Relaxed structures from a DFT study of these cases:
- a Si vacancy with added 3 H near the interface of SiO2 on the polar faces of 4H-SiC
- a Si vacancy near the interface of SiO2 on the polar faces of 4H-SiC

They can include metastable forms and reference structures, such as a clean host or a free molecule. Learned potentials proposed many of the starting structures, and made any amorphous part.

A periodic cell (C91H11O63Si119, net moment 1 μB), relaxed in r2SCAN:
284
Lattice="11.0972 0 0 -0.4268 11.089 0 -0.8096 0.6209 25.9901" pbc="T T T"
C 4.061 4.631 0.496
C 4.93 1.63 0.637
C 3.171 7.621 0.619
C 7.96 1.036 0.724
C 1.885 2.378 0.746
C 0.971 5.297 0.716
C 6.158 6.859 0.69
C 8.276 9.022 0.691
C 2.317 10.555 0.746
C 10.85 0.107 0.75
C 10.012 3.047 0.772
C 7.032 3.885 0.766
C 9.182 6.062 0.804
C 0.183 8.284 0.791
C 5.303 9.811 0.772
Si 3.625 2.894 1.222
Si 2.754 5.849 1.16
Si 6.595 2.17 1.336
Si 5.738 5.125 1.284
Si 7.853 7.317 1.342
Si 4.877 8.081 1.324
Si 1.895 8.814 1.332
Si 7.033 10.316 1.259
Si 1.458 0.657 1.366
Si 0.604 3.574 1.37
Si 8.737 4.312 1.378
Si -0.225 6.58 1.423
Si 9.983 9.495 1.364
Si 4.032 11.038 1.351
Si 9.632 1.36 1.482
C 3.619 2.893 3.15
C 2.751 5.839 3.116
C 1.468 0.664 3.246
C 6.594 2.146 3.223
C 0.618 3.604 3.249
C 5.728 5.107 3.185
C 7.875 7.315 3.225
C 4.879 8.067 3.208
C 1.906 8.801 3.222
C 10 9.517 3.245
C 7.034 10.306 3.181
C 4.034 11.031 3.231
C 9.601 1.383 3.317
C 8.736 4.351 3.251
C -0.221 6.567 3.276
Si 6.171 0.424 3.85
Si 3.184 1.174 3.844
Si 5.309 3.381 3.83
Si 2.34 4.12 3.808
Si 7.439 5.589 3.844
Si 4.449 6.337 3.816
Si 1.497 7.067 3.84
Si 6.591 8.566 3.829
Si 0.21 1.891 3.908
Si 8.298 2.628 3.879
Si 10.445 4.839 3.88
Si 9.583 7.8 3.876
Si 3.608 9.301 3.857
Si 0.618 10.023 3.867
Si 8.727 10.746 3.886
C 6.17 0.412 5.743
C 3.183 1.169 5.747
C 5.313 3.373 5.731
C 2.343 4.119 5.72
C 7.444 5.591 5.736
C 4.455 6.339 5.723
C 1.494 7.069 5.736
C 6.59 8.56 5.732
C 0.201 1.893 5.783
C 8.297 2.627 5.761
C 10.444 4.846 5.761
C 9.588 7.804 5.758
C 3.609 9.299 5.755
C 0.62 10.028 5.761
C 8.725 10.752 5.767
Si 5.731 5.102 6.35
Si 1.481 0.665 6.394
Si 9.58 1.392 6.378
Si 6.586 2.132 6.37
Si 3.613 2.889 6.376
Si 0.64 3.624 6.372
Si 8.729 4.357 6.366
Si 2.761 5.837 6.37
Si -0.214 6.575 6.364
Si 7.87 7.323 6.353
Si 4.886 8.062 6.377
Si 1.904 8.797 6.378
Si 10.01 9.529 6.39
Si 7.018 10.275 6.386
Si 4.036 11.025 6.381
C 8.733 4.355 8.246
C 5.731 5.101 8.229
C -0.209 6.58 8.242
C 7.871 7.329 8.226
C 1.48 0.669 8.286
C 9.579 1.391 8.252
C 6.583 2.122 8.255
C 3.614 2.886 8.277
C 0.644 3.624 8.251
C 2.757 5.835 8.263
C 4.888 8.06 8.292
C 1.9 8.799 8.264
C 10.008 9.535 8.277
C 7.018 10.28 8.275
C 4.033 11.024 8.275
Si 10.041 3.105 8.849
Si 6.996 3.851 8.835
Si 9.168 6.113 8.827
Si 7.879 0.915 8.913
Si 4.881 1.654 8.934
Si 1.911 2.4 8.919
Si 4.036 4.61 8.91
Si 1.053 5.341 8.905
Si 6.18 6.814 8.874
Si 3.17 7.56 8.899
Si 0.194 8.302 8.898
Si 8.293 9.043 8.901
Si 5.313 9.797 8.915
Si 2.333 10.521 8.911
Si -0.663 11.265 8.905
C 10.054 3.094 10.712
C 6.997 3.824 10.689
C 9.183 6.113 10.679
C 6.279 6.72 10.748
C 7.897 0.928 10.829
C 1.909 2.41 10.829
C 4.042 4.617 10.822
C 1.045 5.326 10.818
C 3.044 7.529 10.779
C 0.171 8.302 10.792
C 8.287 9.044 10.802
C 5.341 9.924 10.802
C 2.326 10.525 10.805
C -0.667 11.276 10.799
C 4.875 1.671 10.868
Si 8.738 4.352 11.109
H 5.56 7.393 11.194
H 3.992 7.818 11.214
H 5.127 8.956 11.238
Si 1.472 0.678 11.412
Si 5.787 5.053 11.398
Si -0.248 6.558 11.4
Si 7.917 7.291 11.406
Si 1.86 8.81 11.427
Si 10.003 9.547 11.399
Si 9.595 1.432 11.455
Si 6.613 2.154 11.452
Si 3.6 2.912 11.499
Si 0.601 3.617 11.458
Si 2.743 5.822 11.456
Si 7.043 10.3 11.459
Si 4.01 11.031 11.489
C 8.739 4.345 12.835
C 1.476 0.684 13.273
C 5.817 5.081 13.284
C -0.278 6.537 13.306
C 7.907 7.279 13.315
C 1.88 8.803 13.308
C 10.017 9.565 13.27
C 9.589 1.46 13.437
C 6.623 2.175 13.387
C 0.567 3.629 13.416
C 2.785 5.861 13.362
C 7.028 10.283 13.356
C 4.015 10.992 13.415
C 3.583 2.928 13.466
Si 7.64 5.441 13.819
C 4.928 8.073 13.8
Si 8.358 2.882 13.891
Si 10.198 4.797 13.861
Si 1.428 7.075 13.908
Si 9.613 7.822 13.866
Si 0.614 10.054 13.896
Si 8.742 10.789 13.948
Si 6.169 0.432 13.981
Si 3.159 1.159 13.972
Si 0.228 1.88 14.005
Si 5.35 3.404 13.973
Si 4.545 6.27 13.965
Si 2.247 4.198 14.052
Si 6.706 8.545 14.051
Si 3.524 9.258 14.103
C 8.723 4.407 15.162
H 1.276 7.136 15.357
O 9.605 7.97 15.5
O 0.657 10.225 15.543
O 6.052 0.441 15.598
O 2.956 1.037 15.605
O 5.516 3.574 15.611
O 4.752 6.081 15.594
O 8.787 10.549 15.585
O 0.434 1.671 15.669
O 1.996 4.48 15.67
O 7.075 8.586 15.671
O 3.228 9.009 15.721
Si 1.532 0.55 16.237
H 8.705 4.446 16.248
Si 8.575 9.04 16.174
Si 5.175 4.844 16.556
H 10.397 1.758 17.093
Si 2.399 5.113 17.118
O 2.455 6.73 17.126
Si 6.218 0.77 17.158
Si 3.051 8.245 17.157
O 7.449 1.802 17.319
O 3.865 4.508 17.443
O 6.268 5.23 17.675
O 8.839 8.988 17.742
O 4.886 1.487 17.759
O 4.538 8.197 17.778
O 1.238 11.488 17.837
O 6.075 10.431 17.884
O 10.016 1.538 17.956
O 2.055 9.063 18.137
O 1.488 4.561 18.337
Si 8.608 2.164 18.389
O 8.73 3.785 18.527
Si 5.581 9.077 18.631
O 8.958 6.495 18.708
Si 8.411 8.006 18.952
O 6.797 8.084 19.01
Si 1.466 10.321 18.97
Si 4.549 2.215 19.173
O 2.982 2.583 19.313
Si 5.882 5.032 19.279
O 5.471 3.486 19.478
Si 8.707 5.09 19.491
Si 1.872 3.692 19.668
H 4.84 5.95 19.729
O 0.044 10.047 19.674
O 8.159 1.458 19.777
O 4.852 9.537 19.986
O 7.233 5.241 20.146
O 0.516 2.991 20.213
O 2.502 10.661 20.191
O 4.974 1.143 20.296
O 9.036 8.596 20.308
O 9.807 4.884 20.65
Si 4.059 10.748 20.68
Si 10.078 9.708 20.842
O 2.424 4.654 20.882
Si 8.656 1.18 21.285
Si -0.525 3.612 21.305
O 9.24 11.001 21.335
O 9.501 2.495 21.734
O 1.049 6.709 21.752
O -0.232 9.04 22.091
O 7.336 0.942 22.21
Si 1.645 5.257 22.177
O 4.521 10.651 22.231
O 0.404 4.229 22.506
Si 0.191 7.644 22.76
Si 5.617 11.52 23.069
O 9.961 6.8 23.197
O 2.531 5.521 23.506
O 5.212 1.567 23.828
O 8.832 4.459 24.089
O 1.139 7.915 24.051
O 4.101 3.699 24.214
O 9.766 2.029 24.308
O 5.083 5.986 24.304
O 3.936 8.177 24.261
O 6.676 8.245 24.269
O 2.388 10.113 24.324
O 8.709 10.371 24.324
O 6.162 10.654 24.307
O -0.002 11.233 24.322
O 2.615 1.582 24.358
Si 9.588 5.876 24.463
Si 3.679 5.177 24.601
Si 4.067 2.204 24.744
Si 5.322 7.51 24.812
Si 2.442 8.559 24.761
Si 7.316 9.667 24.829
Si 1.497 11.315 24.894
Si 9.632 11.622 24.877
Si 8.797 3.12 25.035
O 7.444 2.138 25.314
O -0.094 5.662 25.276
O 8.546 6.761 25.345
H 0.994 3.011 25.641
H 6.254 4.495 25.662
H -0.644 8.859 25.686
H 4.46 10.442 25.67

A periodic cell (C91H11O63Si119, charge +1), relaxed in r2SCAN:
284
Lattice="11.0972 0 0 -0.4268 11.089 0 -0.8096 0.6209 25.9901" pbc="T T T"
C 4.061 4.633 0.49
C 4.929 1.633 0.632
C 3.172 7.623 0.613
C 10.851 0.109 0.745
C 7.961 1.039 0.716
C 1.885 2.38 0.74
C 0.971 5.298 0.708
C 6.159 6.861 0.683
C 8.277 9.024 0.686
C 2.317 10.557 0.741
C 10.012 3.048 0.767
C 7.032 3.887 0.76
C 9.184 6.063 0.797
C 0.185 8.286 0.786
C 5.303 9.814 0.766
Si 2.754 5.852 1.149
Si 3.624 2.897 1.213
Si 7.034 10.319 1.247
Si 6.594 2.172 1.326
Si 5.737 5.128 1.273
Si 7.854 7.319 1.332
Si 4.878 8.083 1.312
Si 1.898 8.816 1.323
Si 4.032 11.04 1.342
Si 1.459 0.659 1.357
Si 0.603 3.576 1.362
Si 8.737 4.314 1.369
Si -0.225 6.583 1.415
Si 9.983 9.497 1.355
Si 9.633 1.362 1.474
C 3.619 2.895 3.145
C 2.75 5.84 3.11
C 1.468 0.666 3.241
C 6.596 2.148 3.217
C 0.618 3.606 3.245
C 8.736 4.353 3.246
C 5.729 5.108 3.179
C 7.877 7.317 3.219
C 4.88 8.069 3.2
C 1.906 8.803 3.217
C 10.002 9.519 3.24
C 7.035 10.309 3.174
C 4.035 11.032 3.226
C 9.602 1.386 3.313
C -0.22 6.568 3.271
Si 6.172 0.427 3.839
Si 3.184 1.176 3.835
Si 5.308 3.382 3.818
Si 2.34 4.121 3.799
Si 7.439 5.591 3.832
Si 4.448 6.339 3.801
Si 1.497 7.069 3.831
Si 6.592 8.57 3.814
Si 3.609 9.303 3.846
Si 0.211 1.893 3.9
Si 8.299 2.63 3.87
Si 10.445 4.841 3.872
Si 9.584 7.803 3.865
Si 0.62 10.025 3.859
Si 8.729 10.749 3.876
C 6.172 0.415 5.738
C 3.184 1.169 5.742
C 5.312 3.373 5.725
C 2.343 4.118 5.716
C 7.443 5.594 5.73
C 4.453 6.341 5.713
C 1.494 7.07 5.732
C 6.591 8.565 5.721
C 0.202 1.894 5.78
C 8.298 2.63 5.758
C 10.444 4.847 5.758
C 9.591 7.808 5.753
C 3.611 9.3 5.751
C 0.623 10.029 5.757
C 8.73 10.754 5.761
Si 5.727 5.104 6.328
Si 7.871 7.329 6.331
Si 1.484 0.666 6.388
Si 9.582 1.395 6.371
Si 6.587 2.135 6.361
Si 3.612 2.887 6.368
Si 0.64 3.624 6.365
Si 8.728 4.36 6.355
Si 2.759 5.835 6.358
Si -0.215 6.576 6.356
Si 4.89 8.061 6.357
Si 1.906 8.797 6.369
Si 10.015 9.532 6.382
Si 7.023 10.28 6.372
Si 4.037 11.027 6.37
C 8.729 4.361 8.243
C 5.72 5.096 8.214
C -0.21 6.583 8.242
C 7.879 7.342 8.209
C 1.484 0.667 8.285
C 9.582 1.394 8.251
C 6.583 2.124 8.255
C 3.612 2.882 8.275
C 0.643 3.624 8.251
C 2.753 5.83 8.255
C 4.887 8.066 8.287
C 1.905 8.798 8.259
C 10.016 9.538 8.275
C 7.027 10.288 8.264
C 4.035 11.024 8.267
Si 10.039 3.109 8.846
Si 6.992 3.858 8.822
Si 9.162 6.117 8.813
Si 6.191 6.806 8.839
Si 7.883 0.922 8.909
Si 4.883 1.65 8.933
Si 1.909 2.398 8.917
Si 4.027 4.604 8.901
Si 1.049 5.339 8.902
Si 3.167 7.55 8.89
Si 0.201 8.303 8.897
Si 8.302 9.054 8.891
Si 5.326 9.809 8.897
Si 2.337 10.518 8.909
Si -0.659 11.269 8.902
C 10.048 3.101 10.716
C 6.985 3.842 10.681
C 9.165 6.123 10.669
C 6.374 6.633 10.686
C 7.895 0.943 10.829
C 1.904 2.41 10.829
C 4.024 4.606 10.819
C 1.031 5.329 10.819
C 3.076 7.513 10.767
C 0.191 8.303 10.795
C 8.299 9.063 10.798
C 5.36 9.899 10.778
C 2.332 10.52 10.804
C -0.666 11.282 10.799
C 4.875 1.651 10.872
Si 8.726 4.363 11.11
H 4.079 7.737 11.123
H 5.2 8.871 11.092
Si 1.474 0.677 11.418
Si 5.734 5.072 11.434
Si -0.25 6.577 11.416
Si 7.898 7.344 11.444
Si 1.891 8.807 11.439
Si 10.019 9.556 11.408
Si 9.593 1.438 11.466
Si 6.594 2.156 11.47
Si 3.593 2.897 11.511
Si 0.596 3.619 11.467
Si 2.734 5.824 11.469
Si 7.04 10.311 11.467
Si 4.014 11.001 11.5
H 4.984 8.147 12.604
C 8.732 4.351 12.837
C 1.479 0.682 13.274
C 5.808 5.088 13.303
C -0.283 6.541 13.313
C 7.9 7.288 13.332
C 1.889 8.799 13.317
C 10.02 9.567 13.275
C 9.589 1.462 13.442
C 6.618 2.179 13.394
C 0.564 3.63 13.419
C 2.784 5.862 13.372
C 7.027 10.284 13.362
C 4.019 10.98 13.422
C 3.58 2.923 13.472
C 4.934 8.069 13.694
Si 7.634 5.445 13.827
Si 8.356 2.883 13.896
Si 10.197 4.798 13.865
Si 1.426 7.075 13.921
Si 9.612 7.829 13.882
Si 0.62 10.053 13.904
Si 6.167 0.432 13.994
Si 3.162 1.151 13.981
Si 0.231 1.879 14.014
Si 5.343 3.405 13.99
Si 4.543 6.285 14.004
Si 8.741 10.79 13.957
Si 2.244 4.198 14.064
Si 6.692 8.55 14.083
Si 3.534 9.241 14.137
C 8.72 4.409 15.159
H 1.268 7.135 15.368
O 9.594 7.973 15.51
O 0.658 10.224 15.546
O 6.051 0.441 15.606
O 2.959 1.028 15.609
O 5.513 3.585 15.62
O 4.758 6.094 15.62
O 8.783 10.547 15.59
O 0.442 1.671 15.67
O 1.99 4.479 15.676
O 7.065 8.591 15.692
O 3.235 8.992 15.739
Si 1.535 0.547 16.249
H 8.701 4.447 16.246
Si 8.568 9.044 16.194
Si 5.169 4.848 16.58
H 10.407 1.786 17.113
Si 2.388 5.106 17.133
O 2.444 6.723 17.132
Si 6.216 0.767 17.172
Si 3.046 8.236 17.181
O 7.454 1.794 17.319
O 3.855 4.503 17.451
O 6.263 5.228 17.694
O 4.887 1.493 17.763
O 4.533 8.184 17.799
O 8.837 8.992 17.757
O 1.239 11.485 17.844
O 6.064 10.423 17.888
O 10.017 1.537 17.962
O 2.047 9.06 18.147
O 1.474 4.547 18.342
Si 8.608 2.164 18.395
O 8.727 3.787 18.52
Si 5.576 9.071 18.647
O 8.955 6.495 18.71
Si 8.41 8.004 18.967
O 6.796 8.082 19.019
Si 1.46 10.319 18.983
Si 4.547 2.212 19.183
O 2.978 2.577 19.316
Si 5.883 5.029 19.302
O 5.466 3.484 19.491
Si 8.71 5.088 19.493
Si 1.866 3.682 19.676
O 0.034 10.05 19.675
O 8.153 1.458 19.779
H 4.842 5.948 19.752
O 4.847 9.531 19.999
O 0.514 2.977 20.225
O 7.24 5.234 20.158
O 2.495 10.657 20.202
O 4.972 1.135 20.299
O 9.034 8.593 20.321
O 9.816 4.881 20.644
Si 4.053 10.743 20.691
Si 10.074 9.711 20.849
O 2.42 4.652 20.881
Si 8.651 1.182 21.287
Si -0.527 3.609 21.31
O 9.235 11.004 21.339
O 9.491 2.499 21.738
O 1.048 6.712 21.748
O -0.228 9.048 22.095
O 7.332 0.942 22.212
Si 1.642 5.26 22.174
O 4.514 10.651 22.241
O 0.401 4.232 22.509
Si 0.192 7.648 22.755
Si 5.615 11.52 23.071
O 9.961 6.805 23.192
O 2.529 5.526 23.503
O 5.214 1.567 23.833
O 1.138 7.915 24.049
O 8.828 4.463 24.085
O 4.101 3.702 24.209
O 9.768 2.033 24.305
O 5.085 5.987 24.3
O 3.938 8.179 24.256
O 6.681 8.244 24.263
O 2.391 10.115 24.32
O 8.71 10.372 24.319
O 6.161 10.654 24.31
O -0.001 11.232 24.318
O 2.613 1.586 24.355
Si 9.588 5.879 24.454
Si 3.679 5.18 24.591
Si 4.066 2.207 24.737
Si 5.324 7.511 24.802
Si 2.443 8.56 24.751
Si 7.319 9.667 24.821
Si 1.498 11.317 24.885
Si 9.633 11.624 24.868
Si 8.798 3.122 25.026
O 7.445 2.14 25.311
O -0.096 5.663 25.272
O 8.549 6.766 25.342
H 0.993 3.014 25.635
H 6.255 4.497 25.655
H -0.642 8.859 25.68
H 4.46 10.445 25.663

A periodic cell (C91H11O63Si119, charge +1), relaxed in r2SCAN:
284
Lattice="11.0972 0 0 -0.4268 11.089 0 -0.8096 0.6209 25.9901" pbc="T T T"
C 4.061 4.635 0.491
C 4.929 1.635 0.633
C 3.172 7.625 0.613
C 10.851 0.111 0.744
C 7.961 1.04 0.716
C 1.885 2.382 0.74
C 0.971 5.3 0.708
C 6.16 6.862 0.684
C 8.277 9.025 0.685
C 2.317 10.559 0.74
C 10.013 3.05 0.767
C 7.032 3.889 0.761
C 9.184 6.064 0.797
C 0.184 8.288 0.784
C 5.303 9.815 0.766
Si 2.754 5.854 1.15
Si 3.625 2.899 1.214
Si 7.033 10.32 1.247
Si 6.594 2.174 1.327
Si 5.737 5.131 1.275
Si 7.854 7.321 1.333
Si 4.878 8.084 1.313
Si 1.897 8.818 1.322
Si 4.032 11.042 1.341
Si 1.459 0.661 1.356
Si 0.604 3.578 1.362
Si 8.738 4.315 1.37
Si -0.224 6.585 1.415
Si 9.983 9.499 1.355
Si 9.633 1.364 1.474
C 3.62 2.898 3.146
C 2.752 5.842 3.111
C 1.468 0.668 3.241
C 6.596 2.149 3.217
C 0.619 3.608 3.245
C 8.737 4.354 3.246
C 5.73 5.11 3.181
C 7.878 7.317 3.219
C 4.88 8.071 3.201
C 1.906 8.804 3.215
C 10.002 9.52 3.239
C 7.035 10.31 3.174
C 4.035 11.034 3.225
C 9.603 1.387 3.313
C -0.22 6.57 3.271
Si 6.172 0.428 3.839
Si 3.184 1.179 3.834
Si 5.31 3.385 3.821
Si 2.34 4.125 3.801
Si 7.44 5.592 3.836
Si 4.449 6.342 3.806
Si 1.498 7.071 3.831
Si 6.593 8.569 3.816
Si 3.608 9.305 3.844
Si 0.211 1.895 3.901
Si 8.299 2.631 3.871
Si 10.446 4.843 3.873
Si 9.585 7.804 3.867
Si 0.619 10.027 3.858
Si 8.729 10.75 3.875
C 6.171 0.415 5.737
C 3.182 1.174 5.742
C 5.314 3.377 5.726
C 2.344 4.122 5.718
C 7.447 5.593 5.731
C 4.458 6.342 5.72
C 1.496 7.072 5.731
C 6.593 8.562 5.723
C 3.609 9.301 5.745
C 0.202 1.897 5.78
C 8.299 2.63 5.757
C 10.445 4.848 5.757
C 9.592 7.807 5.752
C 0.622 10.031 5.755
C 8.729 10.755 5.76
Si 5.735 5.106 6.341
Si 7.876 7.325 6.341
Si 1.482 0.668 6.387
Si 9.582 1.394 6.371
Si 6.588 2.135 6.36
Si 3.614 2.892 6.369
Si 0.641 3.627 6.368
Si 8.731 4.359 6.36
Si 2.763 5.839 6.363
Si -0.212 6.577 6.357
Si 4.889 8.069 6.359
Si 1.904 8.799 6.367
Si 10.014 9.531 6.382
Si 7.024 10.276 6.367
Si 4.035 11.025 6.361
C 9.58 1.392 8.249
C 8.734 4.357 8.244
C 5.732 5.106 8.224
C -0.207 6.582 8.24
C 7.878 7.332 8.215
C 1.48 0.672 8.284
C 6.583 2.124 8.251
C 3.615 2.889 8.276
C 0.646 3.627 8.252
C 2.759 5.836 8.26
C 4.889 8.06 8.288
C 1.899 8.802 8.256
C 10.013 9.537 8.273
C 7.029 10.282 8.261
C 4.022 11.03 8.262
Si 10.042 3.105 8.847
Si 6.998 3.855 8.832
Si 9.173 6.113 8.824
Si 7.88 0.918 8.904
Si 4.885 1.652 8.923
Si 1.912 2.402 8.918
Si 4.041 4.612 8.907
Si 1.056 5.344 8.906
Si 6.196 6.817 8.862
Si 3.164 7.565 8.89
Si 0.196 8.303 8.895
Si 8.302 9.043 8.89
Si 5.323 9.814 8.882
Si 2.327 10.521 8.905
Si -0.663 11.267 8.902
C 10.051 3.093 10.712
C 6.989 3.837 10.689
C 9.183 6.115 10.679
C 6.275 6.75 10.732
C 5.364 10.057 10.742
C 7.886 0.932 10.824
C 1.905 2.411 10.829
C 4.048 4.606 10.821
C 1.054 5.335 10.821
C 3.065 7.548 10.768
C 0.169 8.301 10.793
C 8.29 9.042 10.796
C 2.311 10.522 10.804
C -0.669 11.276 10.799
C 4.886 1.646 10.858
Si 8.735 4.355 11.113
H 5.575 7.498 11.095
H 4.025 7.907 11.122
Si 1.462 0.681 11.419
Si 5.777 5.078 11.408
Si -0.25 6.56 11.407
Si 7.915 7.291 11.413
Si 1.854 8.805 11.437
Si 10.006 9.55 11.406
Si 9.601 1.427 11.467
Si 6.609 2.158 11.465
Si 3.581 2.905 11.517
Si 0.6 3.624 11.466
Si 2.755 5.835 11.468
Si 7.048 10.274 11.489
Si 3.968 10.987 11.531
H 4.97 8.229 12.597
C 8.738 4.344 12.838
C 1.474 0.684 13.276
C 5.815 5.092 13.289
C -0.28 6.537 13.31
C 7.902 7.281 13.32
C 1.882 8.802 13.317
C 10.015 9.565 13.274
C 9.587 1.459 13.442
C 6.619 2.179 13.392
C 0.566 3.632 13.418
C 2.791 5.867 13.369
C 7.025 10.28 13.37
C 4.009 10.985 13.434
C 3.581 2.926 13.47
C 4.928 8.091 13.683
Si 7.639 5.442 13.825
Si 8.357 2.885 13.899
Si 10.196 4.797 13.868
Si 1.423 7.075 13.918
Si 9.608 7.822 13.875
Si 0.613 10.054 13.906
Si 6.166 0.435 13.994
Si 3.153 1.16 13.987
Si 0.228 1.882 14.014
Si 5.347 3.415 13.981
Si 4.551 6.293 13.984
Si 8.742 10.787 13.96
Si 2.244 4.205 14.061
Si 6.696 8.538 14.078
Si 3.524 9.242 14.146
C 8.722 4.407 15.166
H 1.272 7.134 15.366
O 9.597 7.97 15.505
O 0.652 10.229 15.548
O 6.047 0.441 15.604
O 2.951 1.037 15.614
O 5.51 3.597 15.612
O 4.768 6.113 15.604
O 8.778 10.543 15.591
O 0.435 1.675 15.672
O 1.991 4.484 15.673
O 7.066 8.58 15.688
O 3.225 9.002 15.747
Si 8.568 9.036 16.191
Si 1.526 0.552 16.252
H 8.703 4.445 16.252
Si 5.173 4.866 16.567
H 10.399 1.784 17.112
Si 2.389 5.113 17.128
O 2.439 6.73 17.13
Si 6.214 0.766 17.171
Si 3.04 8.241 17.186
O 7.449 1.796 17.319
O 3.86 4.52 17.441
O 6.267 5.24 17.685
O 4.883 1.488 17.76
O 4.527 8.187 17.803
O 8.835 8.988 17.754
O 1.234 11.489 17.846
O 6.064 10.422 17.885
O 10.012 1.535 17.963
O 2.041 9.063 18.154
O 1.477 4.553 18.339
Si 8.603 2.164 18.395
O 8.725 3.786 18.523
Si 5.574 9.073 18.648
O 8.954 6.496 18.71
Si 8.407 8.003 18.966
O 6.793 8.083 19.021
Si 1.457 10.325 18.987
Si 4.546 2.216 19.177
O 2.979 2.583 19.31
Si 5.882 5.034 19.291
O 5.468 3.487 19.476
Si 8.708 5.088 19.493
Si 1.867 3.687 19.673
H 4.84 5.95 19.743
O 0.031 10.057 19.679
O 8.148 1.459 19.78
O 4.847 9.539 19.999
O 0.514 2.983 20.22
O 7.236 5.237 20.154
O 2.494 10.664 20.203
O 4.97 1.143 20.299
O 9.033 8.594 20.32
O 9.812 4.884 20.646
Si 4.052 10.751 20.69
O 2.421 4.655 20.88
Si 10.07 9.713 20.85
Si 8.649 1.185 21.288
Si -0.526 3.611 21.308
O 9.23 11.003 21.342
O 9.494 2.5 21.736
O 1.048 6.714 21.748
O -0.231 9.049 22.096
O 7.331 0.948 22.215
Si 1.642 5.262 22.173
O 4.513 10.658 22.24
O 0.401 4.234 22.507
Si 0.191 7.649 22.755
Si 5.615 11.523 23.072
O 9.961 6.806 23.192
O 2.529 5.528 23.503
O 5.215 1.57 23.837
O 1.138 7.917 24.049
O 8.829 4.464 24.086
O 4.099 3.704 24.209
O 9.769 2.034 24.304
O 5.085 5.988 24.301
O 3.938 8.181 24.256
O 6.682 8.244 24.263
O 2.392 10.117 24.32
O 8.71 10.374 24.319
O 6.16 10.654 24.309
O -0.001 11.233 24.317
O 2.612 1.588 24.354
Si 9.589 5.88 24.454
Si 3.678 5.182 24.591
Si 4.065 2.209 24.738
Si 5.324 7.513 24.802
Si 2.444 8.561 24.751
Si 7.318 9.668 24.82
Si 1.498 11.318 24.884
Si 9.633 11.625 24.867
Si 8.798 3.123 25.026
O 7.446 2.14 25.311
O -0.096 5.664 25.272
O 8.55 6.767 25.343
H 0.995 3.015 25.635
H 6.253 4.499 25.656
H -0.643 8.86 25.679
H 4.46 10.446 25.664
